Relaxed structures from a DFT study of these cases:
- a 2-atom Sn cluster on Ru(0001)
- a single Sn adatom on Ru(0001)
- a 3-atom Sn cluster on Ru(0001)
- a 4-atom Sn cluster on Ru(0001)
- a 5-atom Sn cluster on Ru(0001)
- a 6-atom Sn cluster on Ru(0001)

They can include metastable forms and reference structures, such as a clean host or a free molecule. Learned potentials proposed many of the starting structures, and made any amorphous part.

A slab (Ru64Sn5), relaxed in PBEsol with the first 32 atoms held:
69
Lattice="10.7644 0 0 5.3822 9.3222 0 0 0 24.8492" pbc="T T F"
Ru 0 0 1.996
Ru 2.692 0 1.996
Ru 5.382 0 1.996
Ru 8.073 0 1.996
Ru 1.345 2.33 1.996
Ru 4.037 2.33 1.996
Ru 6.728 2.33 1.996
Ru 9.419 2.33 1.996
Ru 2.692 4.662 1.996
Ru 5.382 4.662 1.996
Ru 8.073 4.662 1.996
Ru 10.764 4.662 1.996
Ru 4.037 6.992 1.996
Ru 6.728 6.992 1.996
Ru 9.419 6.992 1.996
Ru 12.11 6.992 1.996
Ru 2.692 1.554 4.119
Ru 5.382 1.554 4.119
Ru 8.073 1.554 4.119
Ru 10.764 1.554 4.119
Ru 4.037 3.884 4.119
Ru 6.728 3.884 4.119
Ru 9.419 3.884 4.119
Ru 12.11 3.884 4.119
Ru 5.382 6.215 4.119
Ru 8.073 6.215 4.119
Ru 10.764 6.215 4.119
Ru 13.456 6.215 4.119
Ru 6.728 8.546 4.119
Ru 9.419 8.546 4.119
Ru 12.11 8.546 4.119
Ru 14.801 8.546 4.119
Ru 5.389 0.002 6.236
Ru 8.074 0.008 6.247
Ru 10.762 0.005 6.228
Ru 4.04 2.331 6.207
Ru 6.73 2.331 6.228
Ru 9.419 2.33 6.228
Ru 12.108 2.331 6.229
Ru 2.695 4.657 6.239
Ru 5.382 4.652 6.228
Ru 8.079 4.66 6.244
Ru 10.758 4.656 6.229
Ru 6.739 6.991 6.203
Ru 9.418 6.988 6.218
Ru 12.11 6.997 6.211
Ru 14.799 6.993 6.232
Ru 8.074 9.32 6.216
Ru 2.691 1.527 8.32
Ru 5.399 1.577 8.305
Ru 8.073 1.551 8.289
Ru 10.749 1.573 8.309
Ru 4.047 3.873 8.328
Ru 6.737 3.874 8.296
Ru 9.416 3.883 8.291
Ru 12.109 3.892 8.289
Ru 5.369 6.196 8.299
Ru 8.076 6.208 8.339
Ru 10.808 6.181 8.299
Ru 13.446 6.24 8.316
Ru 12.129 8.54 8.298
Ru 14.782 8.549 8.3
Ru 6.717 8.557 8.308
Ru 9.429 8.556 8.322
Sn 1.163 0.833 10.591
Sn 4.23 0.833 10.593
Sn 3.968 5.414 10.568
Sn 9.688 6.935 10.586
Sn 6.63 6.993 10.583

A slab (Ru64Sn5), relaxed in RPBE with the first 32 atoms held:
69
Lattice="10.9376 0 0 5.4688 9.4723 0 0 0 25.2491" pbc="T T F"
Ru 0 0 2.028
Ru 2.735 0 2.028
Ru 5.469 0 2.028
Ru 8.203 0 2.028
Ru 1.367 2.368 2.028
Ru 4.102 2.368 2.028
Ru 6.837 2.368 2.028
Ru 9.57 2.368 2.028
Ru 2.735 4.737 2.028
Ru 5.469 4.737 2.028
Ru 8.203 4.737 2.028
Ru 10.937 4.737 2.028
Ru 4.102 7.104 2.028
Ru 6.836 7.104 2.028
Ru 9.57 7.104 2.028
Ru 12.305 7.104 2.028
Ru 2.735 1.579 4.185
Ru 5.469 1.579 4.185
Ru 8.203 1.579 4.185
Ru 10.937 1.579 4.185
Ru 4.102 3.947 4.185
Ru 6.836 3.947 4.185
Ru 9.57 3.947 4.185
Ru 12.305 3.947 4.185
Ru 5.469 6.315 4.185
Ru 8.203 6.315 4.185
Ru 10.937 6.315 4.185
Ru 13.672 6.315 4.185
Ru 6.837 8.683 4.185
Ru 9.57 8.683 4.185
Ru 12.305 8.683 4.185
Ru 15.039 8.683 4.185
Ru 0 -0.001 6.315
Ru 2.738 0.001 6.327
Ru 5.46 0.006 6.33
Ru 8.196 0.001 6.317
Ru 4.102 2.372 6.33
Ru 6.832 2.37 6.336
Ru 9.565 2.372 6.317
Ru 12.303 2.373 6.327
Ru 2.738 4.733 6.347
Ru 5.465 4.732 6.33
Ru 8.193 4.74 6.33
Ru 10.94 4.738 6.333
Ru 6.836 7.099 6.327
Ru 9.564 7.107 6.338
Ru 12.304 7.1 6.333
Ru 15.033 7.102 6.328
Ru 2.759 1.591 8.429
Ru 5.466 1.59 8.413
Ru 10.943 1.584 8.438
Ru 4.099 3.947 8.41
Ru 6.825 3.943 8.413
Ru 9.563 4.001 8.431
Ru 12.312 3.969 8.426
Ru 5.47 6.287 8.429
Ru 8.217 6.32 8.42
Ru 10.936 6.315 8.411
Ru 13.656 6.296 8.426
Ru 9.572 8.667 8.42
Ru 12.254 8.661 8.432
Ru 15.037 8.675 8.438
Ru 8.203 1.578 8.466
Ru 6.821 8.691 8.457
Sn 1.539 0.956 10.737
Sn 9.581 2.628 10.728
Sn 5.41 7.66 10.737
Sn 13.451 9.332 10.728
Sn 10.218 0.414 12.823

A slab (Ru64Sn5), relaxed in PBEsol with the first 32 atoms held:
69
Lattice="10.7644 0 0 5.3822 9.3222 0 0 0 24.8492" pbc="T T F"
Ru 0 0 1.996
Ru 2.692 0 1.996
Ru 5.382 0 1.996
Ru 8.073 0 1.996
Ru 1.345 2.33 1.996
Ru 4.037 2.33 1.996
Ru 6.728 2.33 1.996
Ru 9.419 2.33 1.996
Ru 2.692 4.662 1.996
Ru 5.382 4.662 1.996
Ru 8.073 4.662 1.996
Ru 10.764 4.662 1.996
Ru 4.037 6.992 1.996
Ru 6.728 6.992 1.996
Ru 9.419 6.992 1.996
Ru 12.11 6.992 1.996
Ru 2.692 1.554 4.119
Ru 5.382 1.554 4.119
Ru 8.073 1.554 4.119
Ru 10.764 1.554 4.119
Ru 4.037 3.884 4.119
Ru 6.728 3.884 4.119
Ru 9.419 3.884 4.119
Ru 12.11 3.884 4.119
Ru 5.382 6.215 4.119
Ru 8.073 6.215 4.119
Ru 10.764 6.215 4.119
Ru 13.456 6.215 4.119
Ru 6.728 8.546 4.119
Ru 9.419 8.546 4.119
Ru 12.11 8.546 4.119
Ru 14.801 8.546 4.119
Ru 0.003 0.001 6.216
Ru 2.698 0.004 6.229
Ru 5.375 0.008 6.232
Ru 8.067 0.003 6.218
Ru 4.04 2.337 6.231
Ru 6.725 2.334 6.238
Ru 9.416 2.338 6.218
Ru 12.112 2.338 6.228
Ru 2.698 4.66 6.249
Ru 5.381 4.659 6.231
Ru 8.066 4.667 6.232
Ru 10.77 4.665 6.235
Ru 6.73 6.988 6.228
Ru 9.416 6.996 6.242
Ru 12.111 6.989 6.235
Ru 14.798 6.991 6.228
Ru 2.72 1.569 8.302
Ru 5.382 1.565 8.287
Ru 8.075 1.555 8.335
Ru 10.772 1.562 8.304
Ru 4.037 3.886 8.284
Ru 6.719 3.881 8.286
Ru 9.414 3.943 8.303
Ru 12.119 3.907 8.298
Ru 5.385 6.185 8.301
Ru 8.086 6.223 8.294
Ru 10.765 6.216 8.287
Ru 13.442 6.199 8.298
Ru 9.421 8.533 8.294
Ru 12.059 8.523 8.304
Ru 14.8 8.538 8.304
Ru 6.715 8.554 8.325
Sn 9.434 2.576 10.544
Sn 13.253 9.19 10.544
Sn 1.507 0.936 10.552
Sn 5.327 7.55 10.553
Sn 10.061 0.408 12.596

A slab (Ru64Sn6), relaxed in r2SCAN+rVV10 with the first 32 atoms held:
70
Lattice="10.7864 0 0 5.3932 9.3413 0 0 0 24.9" pbc="T T F"
Ru 0 0 2
Ru 2.697 0 2
Ru 5.393 0 2
Ru 8.09 0 2
Ru 1.348 2.335 2
Ru 4.045 2.335 2
Ru 6.742 2.335 2
Ru 9.438 2.335 2
Ru 2.697 4.671 2
Ru 5.393 4.671 2
Ru 8.09 4.671 2
Ru 10.786 4.671 2
Ru 4.045 7.006 2
Ru 6.742 7.006 2
Ru 9.438 7.006 2
Ru 12.135 7.006 2
Ru 2.697 1.557 4.127
Ru 5.393 1.557 4.127
Ru 8.09 1.557 4.127
Ru 10.786 1.557 4.127
Ru 4.045 3.892 4.127
Ru 6.742 3.892 4.127
Ru 9.438 3.892 4.127
Ru 12.135 3.892 4.127
Ru 5.393 6.228 4.127
Ru 8.09 6.228 4.127
Ru 10.786 6.228 4.127
Ru 13.483 6.228 4.127
Ru 6.742 8.563 4.127
Ru 9.438 8.563 4.127
Ru 12.135 8.563 4.127
Ru 14.831 8.563 4.127
Ru 0.004 0.003 6.232
Ru 2.699 0.003 6.231
Ru 1.351 2.337 6.239
Ru 4.045 2.337 6.241
Ru 6.745 2.342 6.217
Ru 9.444 2.337 6.241
Ru 2.701 4.661 6.242
Ru 10.788 4.661 6.242
Ru 4.048 7.004 6.231
Ru 6.745 7.005 6.226
Ru 9.44 7.004 6.232
Ru 12.137 7.02 6.23
Ru 5.401 0.008 6.251
Ru 8.088 0.008 6.251
Ru 5.395 4.67 6.255
Ru 8.094 4.67 6.255
Ru 2.71 1.551 8.344
Ru 5.412 1.591 8.311
Ru 8.075 1.59 8.312
Ru 10.777 1.551 8.344
Ru 4.046 3.897 8.309
Ru 6.744 3.896 8.301
Ru 9.442 3.896 8.308
Ru 12.137 3.903 8.302
Ru 10.828 6.197 8.309
Ru 13.446 6.197 8.308
Ru 6.744 8.563 8.323
Ru 9.444 8.573 8.339
Ru 12.137 8.559 8.329
Ru 14.83 8.572 8.339
Ru 5.385 6.215 8.353
Ru 8.103 6.215 8.353
Sn 1.349 0.749 10.617
Sn 4.393 0.805 10.629
Sn 9.091 0.804 10.63
Sn 9.79 6.948 10.626
Sn 14.486 6.947 10.626
Sn 6.745 6.961 10.616

A slab (Ru64Sn6), relaxed in r2SCAN+rVV10 with the first 32 atoms held:
70
Lattice="10.7864 0 0 5.3932 9.3413 0 0 0 24.9" pbc="T T F"
Ru 0 0 2
Ru 2.697 0 2
Ru 5.393 0 2
Ru 8.09 0 2
Ru 1.348 2.335 2
Ru 4.045 2.335 2
Ru 6.742 2.335 2
Ru 9.438 2.335 2
Ru 2.697 4.671 2
Ru 5.393 4.671 2
Ru 8.09 4.671 2
Ru 10.786 4.671 2
Ru 4.045 7.006 2
Ru 6.742 7.006 2
Ru 9.438 7.006 2
Ru 12.135 7.006 2
Ru 2.697 1.557 4.127
Ru 5.393 1.557 4.127
Ru 8.09 1.557 4.127
Ru 10.786 1.557 4.127
Ru 4.045 3.892 4.127
Ru 6.742 3.892 4.127
Ru 9.438 3.892 4.127
Ru 12.135 3.892 4.127
Ru 5.393 6.228 4.127
Ru 8.09 6.228 4.127
Ru 10.786 6.228 4.127
Ru 13.483 6.228 4.127
Ru 6.742 8.563 4.127
Ru 9.438 8.563 4.127
Ru 12.135 8.563 4.127
Ru 14.831 8.563 4.127
Ru 0.007 0.004 6.236
Ru 2.697 0 6.25
Ru 5.386 0.002 6.242
Ru 8.087 0.001 6.247
Ru 1.36 2.339 6.239
Ru 4.048 2.33 6.24
Ru 9.431 2.327 6.229
Ru 2.697 4.666 6.241
Ru 5.398 4.671 6.223
Ru 10.798 4.681 6.237
Ru 6.748 7.009 6.235
Ru 12.133 7.009 6.243
Ru 14.83 7.007 6.225
Ru 6.742 2.334 6.252
Ru 8.082 4.666 6.253
Ru 9.445 7.008 6.254
Ru 2.708 1.555 8.297
Ru 5.391 1.557 8.298
Ru 8.082 1.573 8.324
Ru 10.794 1.608 8.311
Ru 4.052 3.859 8.307
Ru 9.503 3.878 8.294
Ru 12.122 3.897 8.303
Ru 5.39 6.221 8.317
Ru 8.126 6.217 8.345
Ru 10.79 6.217 8.311
Ru 13.493 6.231 8.338
Ru 9.435 8.571 8.302
Ru 12.101 8.579 8.314
Ru 14.823 8.568 8.322
Ru 6.708 3.857 8.35
Ru 6.742 8.572 8.365
Sn 10.675 0.32 10.585
Sn 8.274 4.229 10.584
Sn 4.123 5.209 10.575
Sn 6.848 6.966 10.578
Sn 13.283 7.912 10.565
Sn 4.654 7.436 12.633

A slab (Ru64Sn6), relaxed in r2SCAN+rVV10 with the first 32 atoms held:
70
Lattice="10.7864 0 0 5.3932 9.3413 0 0 0 24.9" pbc="T T F"
Ru 0 0 2
Ru 2.697 0 2
Ru 5.393 0 2
Ru 8.09 0 2
Ru 1.348 2.335 2
Ru 4.045 2.335 2
Ru 6.742 2.335 2
Ru 9.438 2.335 2
Ru 2.697 4.671 2
Ru 5.393 4.671 2
Ru 8.09 4.671 2
Ru 10.786 4.671 2
Ru 4.045 7.006 2
Ru 6.742 7.006 2
Ru 9.438 7.006 2
Ru 12.135 7.006 2
Ru 2.697 1.557 4.127
Ru 5.393 1.557 4.127
Ru 8.09 1.557 4.127
Ru 10.786 1.557 4.127
Ru 4.045 3.892 4.127
Ru 6.742 3.892 4.127
Ru 9.438 3.892 4.127
Ru 12.135 3.892 4.127
Ru 5.393 6.228 4.127
Ru 8.09 6.228 4.127
Ru 10.786 6.228 4.127
Ru 13.483 6.228 4.127
Ru 6.742 8.563 4.127
Ru 9.438 8.563 4.127
Ru 12.135 8.563 4.127
Ru 14.831 8.563 4.127
Ru 2.69 0.001 6.223
Ru 1.35 2.337 6.219
Ru 4.043 2.346 6.223
Ru 6.74 2.339 6.245
Ru 9.441 2.345 6.243
Ru 5.391 4.679 6.25
Ru 8.101 4.668 6.247
Ru 10.783 4.67 6.243
Ru 13.489 4.686 6.239
Ru 6.736 7.008 6.25
Ru 9.437 7.01 6.245
Ru 12.146 7.011 6.249
Ru 10.796 9.339 6.211
Ru 13.488 9.335 6.249
Ru 16.172 9.334 6.239
Ru 4.049 7.007 6.275
Ru 5.341 1.532 8.289
Ru 8.069 1.54 8.347
Ru 10.838 1.533 8.297
Ru 2.701 1.557 8.283
Ru 4.039 3.889 8.296
Ru 12.184 3.864 8.296
Ru 5.382 6.237 8.309
Ru 13.498 6.231 8.314
Ru 10.793 6.26 8.347
Ru 6.744 8.575 8.295
Ru 9.436 8.625 8.289
Ru 12.13 8.569 8.304
Ru 14.838 8.553 8.314
Ru 6.717 3.886 8.357
Ru 9.452 3.888 8.404
Ru 8.084 6.256 8.358
Sn 9.58 1.848 10.568
Sn 6.431 2.036 10.619
Sn 7.801 4.839 10.611
Sn 11.289 4.803 10.567
Sn 9.541 7.428 10.618
Sn 9.563 3.83 12.74

A slab (Ru64Sn6), relaxed in RPBE with the first 32 atoms held:
70
Lattice="10.9376 0 0 5.4688 9.4723 0 0 0 25.2491" pbc="T T F"
Ru 0 0 2.028
Ru 2.735 0 2.028
Ru 5.469 0 2.028
Ru 8.203 0 2.028
Ru 1.367 2.368 2.028
Ru 4.102 2.368 2.028
Ru 6.837 2.368 2.028
Ru 9.57 2.368 2.028
Ru 2.735 4.737 2.028
Ru 5.469 4.737 2.028
Ru 8.203 4.737 2.028
Ru 10.937 4.737 2.028
Ru 4.102 7.104 2.028
Ru 6.836 7.104 2.028
Ru 9.57 7.104 2.028
Ru 12.305 7.104 2.028
Ru 2.735 1.579 4.185
Ru 5.469 1.579 4.185
Ru 8.203 1.579 4.185
Ru 10.937 1.579 4.185
Ru 4.102 3.947 4.185
Ru 6.836 3.947 4.185
Ru 9.57 3.947 4.185
Ru 12.305 3.947 4.185
Ru 5.469 6.315 4.185
Ru 8.203 6.315 4.185
Ru 10.937 6.315 4.185
Ru 13.672 6.315 4.185
Ru 6.837 8.683 4.185
Ru 9.57 8.683 4.185
Ru 12.305 8.683 4.185
Ru 15.039 8.683 4.185
Ru 0 -0.001 6.319
Ru 2.732 -0.001 6.319
Ru 5.472 0.004 6.336
Ru 8.198 0.004 6.337
Ru 1.366 2.367 6.325
Ru 4.096 2.367 6.326
Ru 6.835 2.372 6.303
Ru 9.573 2.367 6.326
Ru 2.736 4.723 6.327
Ru 5.467 4.733 6.341
Ru 8.203 4.733 6.341
Ru 10.934 4.723 6.327
Ru 4.101 7.101 6.316
Ru 6.835 7.1 6.311
Ru 9.568 7.101 6.316
Ru 12.304 7.115 6.314
Ru 5.483 1.609 8.421
Ru 8.187 1.609 8.421
Ru 4.099 3.949 8.42
Ru 6.835 3.946 8.413
Ru 9.57 3.949 8.42
Ru 12.304 3.958 8.413
Ru 10.976 6.282 8.417
Ru 13.631 6.282 8.417
Ru 6.835 8.679 8.441
Ru 12.304 8.674 8.442
Ru 2.746 1.568 8.458
Ru 10.924 1.568 8.458
Ru 5.455 6.3 8.465
Ru 8.214 6.3 8.465
Ru 9.574 8.69 8.459
Ru 15.034 8.69 8.459
Sn 1.366 0.761 10.78
Sn 4.473 0.825 10.794
Sn 9.195 0.825 10.794
Sn 6.835 7.037 10.777
Sn 9.944 7.028 10.791
Sn 14.664 7.028 10.791

A slab (Ru64Sn6), relaxed in PBEsol with the first 32 atoms held:
70
Lattice="10.7644 0 0 5.3822 9.3222 0 0 0 24.8492" pbc="T T F"
Ru 0 0 1.996
Ru 2.692 0 1.996
Ru 5.382 0 1.996
Ru 8.073 0 1.996
Ru 1.345 2.33 1.996
Ru 4.037 2.33 1.996
Ru 6.728 2.33 1.996
Ru 9.419 2.33 1.996
Ru 2.692 4.662 1.996
Ru 5.382 4.662 1.996
Ru 8.073 4.662 1.996
Ru 10.764 4.662 1.996
Ru 4.037 6.992 1.996
Ru 6.728 6.992 1.996
Ru 9.419 6.992 1.996
Ru 12.11 6.992 1.996
Ru 2.692 1.554 4.119
Ru 5.382 1.554 4.119
Ru 8.073 1.554 4.119
Ru 10.764 1.554 4.119
Ru 4.037 3.884 4.119
Ru 6.728 3.884 4.119
Ru 9.419 3.884 4.119
Ru 12.11 3.884 4.119
Ru 5.382 6.215 4.119
Ru 8.073 6.215 4.119
Ru 10.764 6.215 4.119
Ru 13.456 6.215 4.119
Ru 6.728 8.546 4.119
Ru 9.419 8.546 4.119
Ru 12.11 8.546 4.119
Ru 14.801 8.546 4.119
Ru 0 0 6.218
Ru 2.688 -0.001 6.218
Ru 5.387 0.002 6.237
Ru 8.065 0.003 6.237
Ru 4.032 2.331 6.229
Ru 6.726 2.335 6.208
Ru 9.421 2.331 6.229
Ru 12.109 2.331 6.227
Ru 2.692 4.647 6.23
Ru 10.761 4.647 6.23
Ru 5.38 4.657 6.242
Ru 8.073 4.657 6.242
Ru 4.036 6.987 6.217
Ru 6.726 6.987 6.213
Ru 9.417 6.986 6.217
Ru 12.109 7.002 6.219
Ru 2.702 1.547 8.327
Ru 10.752 1.548 8.327
Ru 5.398 1.584 8.295
Ru 8.056 1.584 8.295
Ru 4.034 3.886 8.297
Ru 6.727 3.885 8.29
Ru 9.419 3.886 8.297
Ru 12.109 3.893 8.289
Ru 5.37 6.198 8.335
Ru 8.083 6.199 8.335
Ru 10.801 6.182 8.292
Ru 13.416 6.181 8.293
Ru 6.726 8.542 8.307
Ru 12.109 8.538 8.322
Ru 9.419 8.552 8.318
Ru 14.798 8.552 8.318
Sn 1.344 0.741 10.599
Sn 4.384 0.793 10.606
Sn 9.068 0.792 10.606
Sn 6.727 6.939 10.597
Sn 9.769 6.939 10.604
Sn 14.449 6.938 10.604

A slab (Ru64Sn6), relaxed in RPBE with the first 32 atoms held:
70
Lattice="10.9376 0 0 5.4688 9.4723 0 0 0 25.2491" pbc="T T F"
Ru 0 0 2.028
Ru 2.735 0 2.028
Ru 5.469 0 2.028
Ru 8.203 0 2.028
Ru 1.367 2.368 2.028
Ru 4.102 2.368 2.028
Ru 6.837 2.368 2.028
Ru 9.57 2.368 2.028
Ru 2.735 4.737 2.028
Ru 5.469 4.737 2.028
Ru 8.203 4.737 2.028
Ru 10.937 4.737 2.028
Ru 4.102 7.104 2.028
Ru 6.836 7.104 2.028
Ru 9.57 7.104 2.028
Ru 12.305 7.104 2.028
Ru 2.735 1.579 4.185
Ru 5.469 1.579 4.185
Ru 8.203 1.579 4.185
Ru 10.937 1.579 4.185
Ru 4.102 3.947 4.185
Ru 6.836 3.947 4.185
Ru 9.57 3.947 4.185
Ru 12.305 3.947 4.185
Ru 5.469 6.315 4.185
Ru 8.203 6.315 4.185
Ru 10.937 6.315 4.185
Ru 13.672 6.315 4.185
Ru 6.837 8.683 4.185
Ru 9.57 8.683 4.185
Ru 12.305 8.683 4.185
Ru 15.039 8.683 4.185
Ru 4.097 2.376 6.31
Ru 6.832 2.37 6.332
Ru 9.569 2.375 6.328
Ru 12.303 2.368 6.309
Ru 5.463 4.741 6.337
Ru 8.209 4.731 6.332
Ru 10.93 4.732 6.328
Ru 13.674 4.749 6.326
Ru 6.827 7.105 6.337
Ru 9.566 7.105 6.332
Ru 12.311 7.106 6.337
Ru 8.193 9.471 6.31
Ru 10.944 9.467 6.298
Ru 13.672 9.464 6.337
Ru 16.396 9.463 6.326
Ru 4.103 7.102 6.361
Ru 2.736 1.577 8.395
Ru 5.415 1.553 8.402
Ru 10.982 1.554 8.412
Ru 4.091 3.941 8.407
Ru 12.348 3.919 8.412
Ru 5.454 6.322 8.42
Ru 13.685 6.317 8.424
Ru 6.835 8.693 8.408
Ru 9.565 8.741 8.402
Ru 12.295 8.687 8.419
Ru 15.043 8.669 8.424
Ru 8.179 1.561 8.464
Ru 6.808 3.938 8.472
Ru 9.579 3.941 8.511
Ru 8.196 6.341 8.473
Ru 10.94 6.343 8.464
Sn 9.716 1.873 10.732
Sn 11.441 4.86 10.732
Sn 6.506 2.05 10.785
Sn 7.91 4.904 10.77
Sn 9.677 7.547 10.785
Sn 9.687 3.881 12.965

A slab (Ru64Sn6), relaxed in PBEsol with the first 32 atoms held:
70
Lattice="10.7644 0 0 5.3822 9.3222 0 0 0 24.8492" pbc="T T F"
Ru 0 0 1.996
Ru 2.692 0 1.996
Ru 5.382 0 1.996
Ru 8.073 0 1.996
Ru 1.345 2.33 1.996
Ru 4.037 2.33 1.996
Ru 6.728 2.33 1.996
Ru 9.419 2.33 1.996
Ru 2.692 4.662 1.996
Ru 5.382 4.662 1.996
Ru 8.073 4.662 1.996
Ru 10.764 4.662 1.996
Ru 4.037 6.992 1.996
Ru 6.728 6.992 1.996
Ru 9.419 6.992 1.996
Ru 12.11 6.992 1.996
Ru 2.692 1.554 4.119
Ru 5.382 1.554 4.119
Ru 8.073 1.554 4.119
Ru 10.764 1.554 4.119
Ru 4.037 3.884 4.119
Ru 6.728 3.884 4.119
Ru 9.419 3.884 4.119
Ru 12.11 3.884 4.119
Ru 5.382 6.215 4.119
Ru 8.073 6.215 4.119
Ru 10.764 6.215 4.119
Ru 13.456 6.215 4.119
Ru 6.728 8.546 4.119
Ru 9.419 8.546 4.119
Ru 12.11 8.546 4.119
Ru 14.801 8.546 4.119
Ru 2.681 0 6.213
Ru 1.345 2.329 6.21
Ru 4.031 2.338 6.213
Ru 6.724 2.332 6.231
Ru 9.418 2.338 6.229
Ru 5.375 4.667 6.237
Ru 8.079 4.656 6.233
Ru 10.756 4.656 6.228
Ru 13.458 4.673 6.228
Ru 6.718 6.993 6.237
Ru 9.414 6.993 6.231
Ru 12.116 6.996 6.237
Ru 10.771 9.317 6.203
Ru 13.454 9.313 6.237
Ru 16.137 9.312 6.228
Ru 4.037 6.99 6.263
Ru 5.328 1.529 8.275
Ru 8.051 1.536 8.327
Ru 10.811 1.529 8.283
Ru 2.692 1.552 8.271
Ru 4.027 3.88 8.283
Ru 6.699 3.876 8.338
Ru 12.154 3.855 8.282
Ru 5.367 6.222 8.296
Ru 8.065 6.242 8.338
Ru 10.768 6.241 8.327
Ru 13.467 6.217 8.3
Ru 12.101 8.549 8.297
Ru 14.804 8.532 8.3
Ru 6.726 8.555 8.284
Ru 9.412 8.603 8.275
Ru 9.426 3.879 8.38
Sn 9.556 1.853 10.551
Sn 6.424 2.025 10.601
Sn 7.781 4.828 10.587
Sn 11.249 4.783 10.55
Sn 9.527 7.405 10.601
Sn 9.521 3.827 12.723
